Relaxed point defects in Zn2SnGeN4 (Pmn21)

Each is one defect in a periodic cell, named by the atoms that it adds and removes. Nearby atoms may have rearranged, and its site needn't be the most stable one. Unless it was free, the lattice is the bulk crystal's, which may come from another functional.

B in place of one Zn atom (BGe8N32Sn8Zn15, charge -1), loosely relaxed in r2SCAN:
64
Lattice="6.487 5.7021 -5.3347 6.487 -5.7021 -5.3347 -6.487 5.7021 -5.3347" pbc="T T T"
N 6.491 3.899 -14.108
N 4.683 6.677 -13.952
Zn 4.825 4.789 -13.331
Ge 3.23 7.599 -13.324
N 3.08 1.65 -11.418
N 9.694 1.879 -11.428
N 3.195 7.604 -11.443
N 6.468 2.071 -11.282
N 1.503 4.721 -11.276
N 4.884 4.669 -11.284
Sn 3.165 3.669 -10.667
Ge 6.466 3.852 -10.666
Zn 4.81 6.629 -10.652
B 2.216 0.626 -10.621
Zn 4.945 0.931 -10.627
Zn 8.094 0.939 -10.647
Zn 11.362 0.993 -10.629
Ge -0.035 3.802 -10.632
Zn 1.617 6.646 -10.635
Ge 0.043 9.682 -10.631
N 2.313 0.626 -9.197
N -0.037 3.82 -8.772
N 6.498 3.887 -8.788
N 6.497 -1.836 -8.747
N 3.262 -2.085 -8.56
N 9.725 -2.096 -8.574
N 4.923 0.991 -8.599
N 8.201 0.985 -8.608
N 3.231 3.614 -8.612
N 4.739 6.644 -8.602
N -1.731 6.683 -8.617
N 1.698 6.655 -8.596
Ge 3.307 1.803 -8.112
Zn 1.644 -0.881 -8.04
Zn 4.881 -0.935 -7.968
Zn 8.117 -0.936 -7.984
Sn 0.081 1.799 -7.989
Sn 6.551 2.004 -7.952
Zn -1.609 4.731 -7.99
Zn 1.577 4.704 -7.991
Zn 4.835 4.74 -8.002
Ge 3.231 7.548 -7.96
Sn -0.009 7.675 -8.02
N 3.226 1.816 -6.216
N 1.498 -0.954 -5.997
N 4.96 4.754 -5.953
N 6.448 -3.639 -5.933
N 4.948 -0.929 -5.935
N 6.545 2.183 -5.885
N 1.532 4.71 -5.936
N -1.497 4.751 -5.949
N -4.837 4.995 -5.918
N -0.113 2.066 -5.826
Zn 1.537 0.985 -5.398
Sn 3.223 -1.908 -5.328
Zn 4.878 0.987 -5.341
Sn 3.251 3.716 -5.343
Sn -3.183 3.775 -5.277
Ge -0.005 3.817 -5.283
N 1.675 0.983 -3.354
N 3.213 -2.014 -3.249
Zn 1.632 -0.885 -2.665
Ge 3.187 1.806 -2.672
Sn -0.03 1.948 -2.637

B in place of one Zn atom (BGe20N80Sn20Zn39, charge +1), relaxed in r2SCAN:
160
Lattice="-12.9741 0 0 -6.487 -5.7021 10.6695 -6.487 11.4042 5.3347" pbc="T T T"
N -11.246 1.011 1.68
N -12.968 3.833 1.883
N -6.479 3.841 1.874
N -8.193 0.963 2.015
N -4.765 0.969 2.038
N -1.726 0.971 2.032
N -9.717 3.662 2.051
N -3.245 3.658 2.069
Zn -11.341 -0.907 2.614
Sn -12.956 1.914 2.606
Ge -9.728 1.865 2.576
Zn -8.096 -0.952 2.671
Zn -4.857 -0.951 2.684
Zn -14.627 -0.944 2.686
Sn -6.481 1.942 2.669
Ge -3.246 1.875 2.678
Zn -14.603 4.757 2.662
Zn -11.337 4.759 2.664
Zn -8.1 4.763 2.66
Zn -4.859 4.766 2.671
N -9.768 1.835 4.453
N -16.226 1.865 4.547
N -9.715 7.564 4.539
N -16.238 7.649 4.551
N -14.52 -0.981 4.721
N -11.459 -0.952 4.657
N -8.002 -0.988 4.711
N -4.959 -0.993 4.734
N -12.969 2.036 4.676
N -6.498 2.05 4.735
N -14.502 4.746 4.697
N -11.446 4.726 4.689
N -8.006 4.747 4.699
N -4.963 4.754 4.71
N -12.968 7.747 4.732
N -6.429 7.874 4.737
Ge -12.976 -1.862 5.323
Sn -9.743 -1.932 5.319
Zn -14.593 0.948 5.318
Zn -8.125 0.939 5.302
Zn -4.877 0.94 5.332
Zn -11.37 0.95 5.328
Sn -9.726 3.742 5.295
Sn -16.218 3.77 5.335
Ge -12.976 3.829 5.308
Ge -6.485 3.841 5.337
Zn -11.346 6.644 5.328
Zn -17.839 6.683 5.337
Zn -14.607 6.68 5.326
Zn -8.068 6.686 5.324
Ge -12.965 9.531 5.337
Sn -9.733 9.462 5.336
Sn -16.237 9.567 5.331
Sn -16.222 -1.97 5.377
Ge -6.486 -1.898 5.358
Ge -6.481 9.664 5.356
N -12.969 -1.859 7.197
N -6.48 -1.909 7.243
N -12.978 3.829 7.183
N -6.484 3.84 7.208
N -12.968 9.544 7.21
N -19.465 9.585 7.22
N -9.737 -2.047 7.39
N -17.742 0.957 7.371
N -14.692 0.962 7.362
N -11.256 0.968 7.362
N -8.208 0.952 7.353
N -9.722 3.636 7.371
N -16.22 3.651 7.404
N -17.744 6.69 7.372
N -14.699 6.681 7.364
N -11.248 6.669 7.37
N -8.194 6.684 7.364
N -16.22 9.382 7.394
N -9.733 9.354 7.404
N -16.223 -2.099 7.473
Sn -12.978 -3.758 7.99
Ge -9.73 -3.827 8.003
Sn -6.464 -3.813 8.041
Zn -17.838 -0.955 8
Zn -14.6 -0.956 7.992
Zn -8.108 -0.967 7.987
Zn -11.347 -0.949 7.995
Ge -16.217 1.862 7.998
Sn -12.975 1.936 7.998
Ge -9.726 1.858 7.995
Sn -6.49 1.933 7.985
Zn -11.343 4.739 7.972
Zn -17.835 4.764 7.995
Zn -14.598 4.755 7.989
Zn -8.115 4.756 7.989
Ge -16.218 7.586 7.997
Sn -12.972 7.639 7.993
Ge -9.724 7.57 8.006
Sn -19.459 7.663 7.996
Ge -16.271 -3.895 8.052
N -9.7 -3.849 9.881
N -16.214 1.844 9.871
N -9.713 1.831 9.874
N -9.731 7.55 9.882
N -16.22 7.568 9.873
N -16.488 -4.015 10.004
N -7.956 -1.073 10.03
N -17.923 -1.001 10.038
N -14.519 -1.024 10.033
N -11.451 -0.987 10.036
N -20.99 4.723 10.039
N -17.94 4.724 10.033
N -14.496 4.726 10.036
N -11.446 4.703 10.016
N -13.01 -3.67 10.066
N -19.458 2.029 10.058
N -12.978 2.034 10.073
N -12.977 7.734 10.064
N -19.47 7.751 10.072
N -19.186 -3.849 10.178
Zn -11.364 6.626 10.633
Zn -14.614 -4.776 10.661
Zn -11.358 -4.762 10.664
Zn -8.084 -4.761 10.675
B -17.832 -4.702 10.652
Sn -16.232 -1.994 10.661
Sn -9.726 -1.951 10.675
Ge -19.395 -1.937 10.696
Ge -12.975 -1.886 10.676
Zn -17.839 0.932 10.659
Zn -14.596 0.921 10.663
Zn -11.355 0.94 10.67
Zn -8.081 0.9 10.657
Sn -9.73 3.743 10.668
Ge -19.462 3.819 10.663
Sn -16.218 3.751 10.655
Ge -12.973 3.828 10.673
Zn -21.086 6.641 10.684
Zn -17.847 6.647 10.659
Zn -14.594 6.648 10.667
N -19.458 3.836 12.536
N -12.965 3.865 12.554
N -21.187 0.976 12.704
N -17.735 0.968 12.699
N -14.678 0.979 12.708
N -11.252 0.982 12.712
N -22.724 3.673 12.749
N -16.219 3.651 12.725
N -17.742 6.676 12.707
N -14.686 6.679 12.723
N -11.266 6.654 12.664
N -21.205 6.67 12.755
Ge -22.707 1.889 13.345
Sn -19.457 1.938 13.332
Ge -16.211 1.871 13.336
Sn -12.966 1.966 13.337
Zn -21.075 4.738 13.326
Zn -17.83 4.75 13.327
Zn -14.619 4.751 13.322
Zn -11.353 4.784 13.358
N -20.97 4.735 15.361
N -17.933 4.727 15.366
N -14.515 4.756 15.361
N -24.422 5.105 15.486

B in place of one Zn atom (BGe8N32Sn8Zn15, charge +1), loosely relaxed in HSE06:
64
Lattice="6.487 5.7021 -5.3347 6.487 -5.7021 -5.3347 -6.487 5.7021 -5.3347" pbc="T T T"
N 6.478 3.875 -14.124
N 4.748 6.688 -13.951
Zn 4.824 4.754 -13.33
Ge 3.233 7.601 -13.323
N 9.76 1.882 -11.464
N 3.215 7.661 -11.454
N 2.974 1.692 -11.345
N 6.445 2.061 -11.281
N 1.536 4.715 -11.292
N 4.913 4.685 -11.279
Zn 4.856 0.927 -10.668
Zn 8.104 0.94 -10.675
Zn 11.362 0.933 -10.662
B 1.626 1.007 -10.689
Sn 3.209 3.702 -10.662
Ge 6.476 3.836 -10.667
Zn 1.621 6.671 -10.663
Zn 4.844 6.665 -10.681
Ge 0.068 3.774 -10.636
Ge -0.002 9.657 -10.643
N 1.726 1.02 -8.985
N 6.495 -1.928 -8.786
N 0.017 3.822 -8.787
N 6.494 3.859 -8.793
N 9.722 -2.119 -8.569
N 3.237 -2.03 -8.615
N 4.798 0.971 -8.625
N 8.202 0.991 -8.614
N 3.243 3.64 -8.614
N -1.733 6.688 -8.598
N 1.711 6.699 -8.607
N 4.774 6.7 -8.609
Zn 1.631 -0.909 -8.058
Sn 0.012 1.916 -8.069
Ge 3.251 1.856 -8.088
Zn 4.887 -0.968 -8.007
Zn 8.111 -0.951 -8.019
Sn 6.495 1.972 -7.998
Zn -1.609 4.745 -8.006
Zn 1.636 4.764 -7.979
Zn 4.84 4.758 -8.01
Ge 3.243 7.599 -8.001
Sn -0.009 7.675 -8.011
N 3.231 1.809 -6.209
N 1.518 -0.99 -6.001
N 0.007 2.02 -6.002
N -1.502 4.714 -5.956
N 4.921 4.72 -5.953
N 5.019 -1.06 -5.95
N 6.529 2.171 -5.934
N 1.538 4.688 -5.927
N 6.757 -3.835 -5.831
N -4.963 5.099 -5.837
Zn 1.604 0.928 -5.361
Zn 4.897 0.941 -5.355
Sn 3.239 -1.935 -5.328
Sn 3.24 3.689 -5.325
Ge 0.006 3.786 -5.331
Sn -3.261 3.862 -5.33
N 3.226 -2.029 -3.26
N 1.706 0.959 -3.334
Zn 1.62 -0.915 -2.639
Ge 3.191 1.806 -2.626
Sn 0.028 1.892 -2.627

B in place of one Zn atom (BGe8N32Sn8Zn15, atomic moments summing to 0.7 μB), loosely relaxed in HSE06:
64
Lattice="6.487 5.7021 -5.3347 6.487 -5.7021 -5.3347 -6.487 5.7021 -5.3347" pbc="T T T"
N 6.476 3.869 -14.129
N 4.744 6.681 -13.958
Zn 4.823 4.748 -13.331
Ge 3.231 7.591 -13.323
N 9.758 1.878 -11.465
N 3.218 7.649 -11.454
N 2.972 1.682 -11.35
N 6.445 2.058 -11.285
N 1.534 4.714 -11.293
N 4.921 4.689 -11.283
Zn 4.853 0.922 -10.673
Zn 8.103 0.936 -10.677
Zn 11.362 0.93 -10.664
B 1.626 0.999 -10.689
Sn 3.214 3.702 -10.67
Ge 6.476 3.834 -10.67
Zn 1.62 6.667 -10.665
Zn 4.845 6.661 -10.681
Ge 0.068 3.769 -10.638
Ge -0.001 9.658 -10.649
N 1.73 1.012 -8.995
N 6.496 -1.933 -8.788
N 0.016 3.812 -8.788
N 6.494 3.851 -8.797
N 9.722 -2.127 -8.57
N 3.238 -2.038 -8.619
N 4.797 0.963 -8.633
N 8.202 0.982 -8.618
N 3.242 3.632 -8.618
N -1.738 6.678 -8.601
N 1.712 6.692 -8.61
N 4.77 6.693 -8.611
Zn 1.631 -0.917 -8.062
Ge 3.25 1.846 -8.093
Sn 0.013 1.901 -8.07
Zn 4.887 -0.974 -8.008
Zn 8.111 -0.959 -8.017
Sn 6.494 1.962 -7.997
Zn -1.611 4.736 -8.007
Zn 1.635 4.756 -7.981
Zn 4.839 4.751 -8.013
Ge 3.242 7.592 -8.002
Sn -0.012 7.666 -8.017
N 3.23 1.8 -6.215
N 5.024 -1.061 -5.955
N 1.514 -0.992 -6.009
N 0.006 2.018 -6.003
N -1.497 4.711 -5.961
N 4.921 4.72 -5.959
N 6.528 2.168 -5.934
N 1.535 4.688 -5.931
N 6.76 -3.841 -5.83
N -4.973 5.106 -5.844
Zn 1.603 0.923 -5.367
Zn 4.897 0.935 -5.358
Sn 3.241 -1.931 -5.332
Sn 3.239 3.687 -5.329
Ge 0.007 3.785 -5.333
Sn -3.264 3.863 -5.339
N 3.224 -2.04 -3.262
N 1.705 0.952 -3.342
Zn 1.62 -0.92 -2.639
Ge 3.187 1.797 -2.626
Sn 0.027 1.884 -2.626

B in place of one Zn atom (BGe8N32Sn8Zn15, charge -1), loosely relaxed in HSE06:
64
Lattice="6.487 5.7021 -5.3347 6.487 -5.7021 -5.3347 -6.487 5.7021 -5.3347" pbc="T T T"
N 6.493 3.886 -14.116
N 4.681 6.686 -13.942
Zn 4.826 4.789 -13.332
Ge 3.231 7.602 -13.322
N 3.072 1.657 -11.422
N 9.693 1.887 -11.434
N 3.192 7.619 -11.447
N 6.464 2.076 -11.289
N 1.507 4.708 -11.27
N 4.878 4.653 -11.274
Zn 8.097 0.939 -10.651
Sn 3.162 3.659 -10.672
Ge 6.463 3.846 -10.665
Zn 4.81 6.632 -10.65
B 2.231 0.624 -10.617
Zn 4.943 0.924 -10.619
Zn 11.366 0.994 -10.63
Ge -0.038 3.801 -10.632
Zn 1.618 6.646 -10.636
Ge 0.044 9.678 -10.631
N 2.354 0.62 -9.212
N 6.493 -1.84 -8.754
N -0.038 3.807 -8.775
N 6.497 3.883 -8.792
N 3.264 -2.097 -8.57
N 9.724 -2.109 -8.589
N 4.937 1.007 -8.582
N 8.198 1.001 -8.599
N 3.23 3.599 -8.627
N -1.727 6.696 -8.604
N 1.693 6.664 -8.586
N 4.743 6.657 -8.591
Ge 3.316 1.801 -8.116
Zn 1.638 -0.868 -8.045
Zn 4.88 -0.932 -7.967
Zn 8.113 -0.935 -7.991
Sn 0.079 1.798 -7.987
Zn -1.611 4.726 -7.993
Zn 1.574 4.696 -7.99
Zn 4.831 4.745 -8.007
Ge 3.231 7.55 -7.96
Sn -0.008 7.678 -8.017
Sn 6.558 2.017 -7.95
N 3.223 1.826 -6.224
N 1.499 -0.968 -5.986
N 6.433 -3.621 -5.95
N 4.94 -0.936 -5.921
N 6.548 2.193 -5.896
N -1.501 4.741 -5.937
N 1.538 4.697 -5.922
N 4.958 4.74 -5.944
N -4.83 4.992 -5.905
N -0.115 2.073 -5.83
Zn 1.532 0.983 -5.4
Sn 3.222 -1.914 -5.333
Zn 4.871 0.989 -5.342
Sn 3.253 3.71 -5.346
Sn -3.188 3.778 -5.275
Ge -0.005 3.814 -5.282
N 3.207 -2.023 -3.265
N 1.672 0.996 -3.34
Zn 1.634 -0.882 -2.671
Ge 3.188 1.809 -2.668
Sn -0.031 1.959 -2.639

Se in place of one Ge atom (Ge7N32SeSn8Zn16), loosely relaxed in r2SCAN:
64
Lattice="6.487 5.7021 -5.3347 6.487 -5.7021 -5.3347 -6.487 5.7021 -5.3347" pbc="T T T"
N 6.487 3.847 -14.124
N 4.765 6.676 -13.952
Zn 4.856 4.75 -13.325
Ge 3.241 7.581 -13.32
N 3.249 1.853 -11.455
N 9.725 1.854 -11.455
N 3.266 7.59 -11.456
N 1.795 4.809 -11.354
N 6.487 2.056 -11.268
N 5.013 4.753 -11.298
Zn 4.883 0.948 -10.674
Zn 8.091 0.95 -10.674
Sn 3.342 3.75 -10.656
Ge 6.486 3.837 -10.653
Zn 1.653 6.671 -10.668
Ge 0 9.535 -10.656
Zn 1.634 0.961 -10.643
Zn 11.34 0.962 -10.644
Zn 4.866 6.652 -10.649
N 6.487 -1.821 -8.77
N 0.001 3.802 -8.789
N 6.487 3.841 -8.779
N 3.224 -2.058 -8.625
N 9.749 -2.057 -8.623
N 1.723 0.973 -8.617
N 4.764 0.993 -8.643
N 8.21 0.993 -8.642
N 3.254 3.659 -8.587
N -1.718 6.675 -8.628
N 1.718 6.675 -8.628
N 4.774 6.688 -8.605
Zn 1.631 -0.952 -7.99
Zn 4.809 -0.929 -8.015
Zn 8.164 -0.929 -8.015
Sn 0 1.901 -7.958
Ge 3.246 1.878 -7.984
Sn 6.487 1.938 -7.994
Zn -1.648 4.761 -8.006
Zn 1.649 4.762 -8.004
Zn 4.872 4.765 -7.986
Ge -3.239 7.58 -7.991
Sn 0 7.65 -8.001
Ge 3.239 7.58 -7.991
N 3.22 1.89 -6.121
N 1.471 -0.95 -5.964
N 4.685 -0.887 -6.023
N -1.516 4.738 -5.97
N 1.515 4.739 -5.968
N -4.975 4.751 -5.953
N 4.975 4.752 -5.953
N 6.488 -3.602 -5.887
N 6.487 2.042 -5.921
N 0 2.055 -5.895
Sn 3.144 -1.949 -5.322
Se 6.488 -1.757 -5.346
Zn 1.622 0.95 -5.315
Zn 4.833 0.969 -5.333
Sn -3.245 3.783 -5.347
Ge 0 3.846 -5.315
Sn 3.245 3.784 -5.346
N 3.233 -2.043 -3.254
N 1.713 0.986 -3.271
Zn 1.615 -0.937 -2.651
Sn 0 1.975 -2.663

Se in place of one Ge atom (Ge7N32SeSn8Zn16, charge +1, atomic moments summing to 0.7 μB), loosely relaxed in r2SCAN:
64
Lattice="6.487 5.7021 -5.3347 6.487 -5.7021 -5.3347 -6.487 5.7021 -5.3347" pbc="T T T"
N 6.488 3.843 -14.122
N 4.766 6.672 -13.958
Zn 4.858 4.744 -13.334
Ge 3.242 7.569 -13.319
N 3.244 1.853 -11.454
N 9.732 1.853 -11.455
N 3.25 7.56 -11.452
N 6.488 2.051 -11.262
N 4.989 4.743 -11.3
N 1.63 4.751 -11.313
Zn 4.884 0.941 -10.67
Zn 8.092 0.941 -10.67
Sn 3.316 3.742 -10.653
Ge 6.489 3.833 -10.655
Zn 4.868 6.648 -10.655
Zn 1.627 6.679 -10.656
Ge 0.001 9.53 -10.655
Zn 1.653 0.93 -10.648
Zn 11.323 0.93 -10.647
N 6.489 -1.848 -8.789
N 0 3.813 -8.84
N 6.489 3.841 -8.784
N 3.242 -2.055 -8.606
N 9.735 -2.055 -8.606
N 1.724 0.97 -8.624
N 4.766 0.975 -8.631
N 8.211 0.976 -8.631
N 3.243 3.65 -8.59
N -1.717 6.675 -8.628
N 1.719 6.675 -8.628
N 4.77 6.674 -8.611
Zn 1.632 -0.958 -8
Zn 4.843 -0.943 -8.039
Zn 8.134 -0.942 -8.039
Sn 0.001 1.891 -7.976
Ge 3.247 1.867 -7.985
Sn 6.489 1.94 -7.999
Zn -1.658 4.77 -8.001
Zn 1.659 4.77 -8.001
Zn 4.868 4.751 -7.988
Ge -3.24 7.575 -7.991
Sn 0.001 7.649 -7.994
Ge 3.243 7.574 -7.991
N 3.24 1.857 -6.117
N 1.502 -0.959 -5.966
N 4.862 -0.954 -5.976
N -4.967 4.734 -5.955
N -1.518 4.727 -5.976
N 1.52 4.726 -5.976
N 4.969 4.734 -5.954
N 6.487 -3.622 -5.901
N 0.002 2.049 -5.919
N 6.489 2.043 -5.928
Se 6.488 -1.835 -5.354
Sn 3.173 -1.961 -5.318
Zn 1.623 0.945 -5.32
Zn 4.864 0.976 -5.321
Sn -3.242 3.762 -5.34
Ge 0.001 3.836 -5.332
Sn 3.244 3.761 -5.34
N 3.246 -2.052 -3.256
N 1.72 0.971 -3.277
Zn 1.622 -0.951 -2.653
Sn 0.002 1.947 -2.694

Se in place of one Ge atom (Ge19N80SeSn20Zn40, charge +2), relaxed in r2SCAN:
160
Lattice="-12.9741 0 0 -6.487 -5.7021 10.6695 -6.487 11.4042 5.3347" pbc="T T T"
N -6.486 3.845 1.871
N -11.254 0.975 2.028
N -8.212 0.983 2.03
N -4.764 0.983 2.03
N -1.722 0.975 2.028
N -9.743 3.66 2.062
N -3.231 3.66 2.062
Zn -14.609 -0.963 2.662
Zn -11.346 -0.962 2.664
Zn -8.119 -0.943 2.658
Zn -4.862 -0.941 2.659
Sn -12.975 1.886 2.679
Ge -9.727 1.87 2.681
Sn -6.487 1.942 2.667
Ge -3.248 1.87 2.681
Zn -14.648 4.787 2.678
Zn -11.301 4.788 2.674
Zn -8.106 4.765 2.669
Zn -4.866 4.766 2.671
N -16.216 1.865 4.545
N -9.737 1.865 4.544
N -16.216 7.559 4.538
N -9.731 7.558 4.538
N -14.501 -0.965 4.7
N -11.453 -0.965 4.7
N -8.015 -0.963 4.702
N -4.964 -0.963 4.702
N -12.977 2.056 4.721
N -6.49 2.051 4.736
N -14.494 4.73 4.684
N -11.456 4.73 4.682
N -8.014 4.733 4.7
N -4.961 4.732 4.701
N -12.973 7.753 4.739
N -6.487 7.753 4.733
Sn -16.219 -1.936 5.325
Ge -12.976 -1.868 5.332
Sn -9.734 -1.937 5.324
Ge -6.489 -1.864 5.311
Zn -14.598 0.948 5.339
Zn -11.357 0.948 5.338
Zn -8.106 0.954 5.331
Zn -4.875 0.955 5.331
Sn -16.219 3.767 5.339
Ge -12.974 3.841 5.334
Sn -9.73 3.768 5.338
Ge -6.488 3.839 5.333
Zn -17.847 6.653 5.334
Zn -14.588 6.653 5.337
Zn -11.358 6.653 5.335
Zn -8.1 6.652 5.334
Sn -16.214 9.458 5.332
Ge -12.973 9.538 5.345
Sn -9.733 9.457 5.332
Ge -6.486 9.531 5.339
N -12.973 -1.859 7.205
N -6.489 -1.855 7.199
N -12.975 3.843 7.199
N -6.487 3.851 7.204
N -19.464 9.548 7.209
N -12.976 9.549 7.217
N -16.226 -2.039 7.411
N -9.724 -2.041 7.41
N -17.744 0.97 7.379
N -14.691 0.975 7.369
N -11.256 0.975 7.368
N -8.203 0.97 7.379
N -16.219 3.651 7.405
N -9.731 3.651 7.405
N -17.742 6.677 7.369
N -14.695 6.672 7.37
N -11.255 6.672 7.369
N -8.208 6.676 7.37
N -16.218 9.358 7.401
N -9.737 9.357 7.401
Sn -6.486 -3.764 7.921
Zn -17.838 -0.941 7.929
Zn -8.114 -0.941 7.928
Ge -16.214 -3.828 7.994
Sn -12.973 -3.762 7.988
Ge -9.733 -3.829 7.994
Zn -14.594 -0.943 7.985
Zn -11.352 -0.942 7.985
Ge -16.214 1.867 8.005
Sn -12.973 1.943 8
Ge -9.733 1.867 8.005
Sn -6.486 1.954 7.99
Zn -17.834 4.762 7.998
Zn -14.601 4.755 7.998
Zn -11.349 4.756 7.998
Zn -8.114 4.76 7.999
Sn -19.462 7.642 7.999
Ge -16.218 7.571 8.004
Sn -12.974 7.64 7.996
Ge -9.731 7.571 8.004
N -16.23 -3.845 9.872
N -9.718 -3.844 9.871
N -16.226 1.836 9.877
N -9.719 1.836 9.878
N -16.219 7.564 9.88
N -9.734 7.564 9.88
N -14.505 -0.967 10.031
N -11.441 -0.966 10.031
N -20.985 4.726 10.036
N -17.936 4.726 10.036
N -14.5 4.719 10.036
N -11.447 4.719 10.036
N -12.974 -3.651 10.06
N -19.462 -3.579 10.075
N -18.019 -1.012 10.056
N -7.928 -1.011 10.055
N -12.973 2.044 10.066
N -19.459 2.051 10.057
N -12.977 7.747 10.075
N -19.464 7.752 10.07
Zn -17.793 -4.794 10.681
Zn -14.578 -4.766 10.662
Zn -11.369 -4.766 10.661
Zn -8.156 -4.794 10.68
Sn -16.18 -1.972 10.679
Sn -9.765 -1.972 10.679
Se -19.46 -1.89 10.665
Ge -12.972 -1.874 10.672
Zn -17.858 0.999 10.68
Zn -14.585 0.957 10.67
Zn -11.359 0.958 10.671
Zn -8.085 0.998 10.68
Ge -19.46 3.841 10.675
Sn -16.22 3.753 10.665
Ge -12.973 3.827 10.673
Sn -9.727 3.753 10.665
Zn -21.08 6.647 10.659
Zn -17.848 6.648 10.659
Zn -14.598 6.638 10.651
Zn -11.355 6.638 10.651
N -19.46 -1.875 12.448
N -19.458 3.848 12.546
N -12.97 3.841 12.543
N -21.171 0.971 12.696
N -17.747 0.972 12.695
N -14.693 0.971 12.702
N -11.251 0.972 12.703
N -22.696 3.652 12.734
N -16.219 3.651 12.733
N -21.186 6.677 12.703
N -17.735 6.677 12.703
N -14.693 6.668 12.713
N -11.254 6.669 12.712
Ge -22.706 1.872 13.338
Ge -16.211 1.872 13.338
Sn -12.972 1.94 13.334
Sn -19.459 1.956 13.346
Zn -14.599 4.738 13.327
Zn -11.341 4.739 13.327
Zn -21.086 4.757 13.333
Zn -17.827 4.756 13.333
N -24.428 4.735 15.366
N -20.985 4.729 15.371
N -17.936 4.728 15.37
N -14.493 4.735 15.366

Se in place of one Ge atom (Ge7N32SeSn8Zn16, charge +2), relaxed in HSE06:
64
Lattice="6.487 5.7021 -5.3347 6.487 -5.7021 -5.3347 -6.487 5.7021 -5.3347" pbc="T T T"
N 6.488 3.839 -14.131
N 4.769 6.691 -13.961
Zn 4.858 4.748 -13.345
Ge 3.242 7.57 -13.322
N 3.235 1.867 -11.469
N 9.742 1.867 -11.47
N 3.235 7.557 -11.459
N 6.488 2.062 -11.274
N 1.441 4.673 -11.26
N 4.952 4.724 -11.293
Zn 1.666 0.917 -10.653
Zn 4.882 0.942 -10.673
Zn 8.095 0.942 -10.674
Zn 11.311 0.918 -10.654
Se 0.002 3.814 -10.664
Ge 6.488 3.832 -10.662
Zn 4.866 6.649 -10.669
Zn 1.599 6.7 -10.655
Ge 0.001 9.537 -10.659
Sn 3.284 3.723 -10.648
N 0.002 3.82 -8.895
N 6.488 -1.857 -8.813
N 6.488 3.842 -8.802
N 3.255 -2.052 -8.603
N 9.722 -2.053 -8.604
N 1.72 0.989 -8.626
N 4.771 0.984 -8.616
N 8.206 0.983 -8.617
N 3.235 3.643 -8.605
N -1.714 6.691 -8.626
N 1.716 6.691 -8.627
N 4.775 6.689 -8.61
Zn 4.864 -0.941 -8.064
Zn 8.113 -0.941 -8.063
Zn 1.631 -0.954 -8.01
Sn 0.001 1.892 -7.992
Ge 3.248 1.868 -7.988
Sn 6.489 1.957 -8.01
Zn -1.674 4.785 -7.996
Zn 1.675 4.785 -7.998
Zn 4.869 4.755 -8
Ge -3.243 7.58 -8
Ge 3.245 7.58 -8.001
Sn 0.001 7.661 -7.993
N 3.255 1.855 -6.124
N 1.536 -0.978 -5.958
N 0.001 2.065 -5.952
N 6.488 2.067 -5.951
N -4.96 4.723 -5.953
N -1.526 4.711 -5.973
N 1.528 4.712 -5.974
N 4.963 4.723 -5.953
N 6.488 -3.553 -5.926
N 5.049 -1.029 -5.924
Sn 3.205 -1.979 -5.314
Zn 1.624 0.947 -5.334
Zn 4.891 0.996 -5.32
Sn -3.244 3.751 -5.335
Ge 0.002 3.837 -5.349
Sn 3.246 3.751 -5.335
N 3.254 -2.059 -3.27
N 1.714 0.987 -3.276
Zn 1.62 -0.947 -2.665
Sn 0.001 1.955 -2.73

Se in place of one Ge atom (Ge7N32SeSn8Zn16), relaxed in HSE06:
64
Lattice="6.487 5.7021 -5.3347 6.487 -5.7021 -5.3347 -6.487 5.7021 -5.3347" pbc="T T T"
N 6.487 3.837 -14.129
N 4.769 6.693 -13.945
Zn 4.858 4.754 -13.329
Ge 3.239 7.581 -13.316
N 3.257 1.856 -11.46
N 9.717 1.857 -11.46
N 3.262 7.597 -11.459
N 6.487 2.06 -11.275
N 5.016 4.74 -11.289
N 1.809 4.774 -11.329
Zn 4.886 0.939 -10.671
Zn 8.088 0.94 -10.671
Sn 3.356 3.737 -10.651
Ge 6.486 3.831 -10.652
Zn 1.656 6.654 -10.669
Zn 4.869 6.653 -10.657
Ge 0 9.534 -10.655
Zn 1.633 0.976 -10.649
Zn 11.342 0.977 -10.649
N 6.486 -1.822 -8.776
N 0.002 3.796 -8.841
N 6.487 3.829 -8.783
N 3.218 -2.069 -8.637
N 9.754 -2.068 -8.635
N 1.718 0.99 -8.611
N 4.768 0.997 -8.627
N 8.205 0.996 -8.625
N 3.259 3.647 -8.593
N -1.712 6.684 -8.615
N 1.712 6.683 -8.615
N 4.782 6.707 -8.594
Zn 1.629 -0.948 -7.994
Zn 4.798 -0.936 -8.002
Zn 8.173 -0.937 -8.001
Sn 0.001 1.916 -7.969
Ge 3.249 1.879 -7.981
Sn 6.487 1.941 -7.991
Zn -1.651 4.758 -8.016
Zn 1.652 4.758 -8.014
Zn 4.874 4.769 -7.99
Ge -3.235 7.582 -7.991
Ge 3.235 7.582 -7.99
Sn 0 7.655 -8
N 3.224 1.898 -6.124
N 1.468 -0.962 -5.955
N 4.669 -0.921 -6
N -1.521 4.721 -5.966
N 1.52 4.722 -5.964
N 6.489 -3.531 -5.889
N 6.487 2.049 -5.928
N 0 2.068 -5.918
N -4.973 4.748 -5.944
N 4.973 4.749 -5.943
Se 6.489 -1.73 -5.356
Sn 3.131 -1.963 -5.318
Zn 1.619 0.951 -5.323
Zn 4.83 0.953 -5.335
Sn -3.249 3.776 -5.348
Ge 0 3.843 -5.316
Sn 3.248 3.778 -5.347
N 3.228 -2.055 -3.259
N 1.704 1.005 -3.26
Zn 1.613 -0.934 -2.656
Sn 0 1.994 -2.66
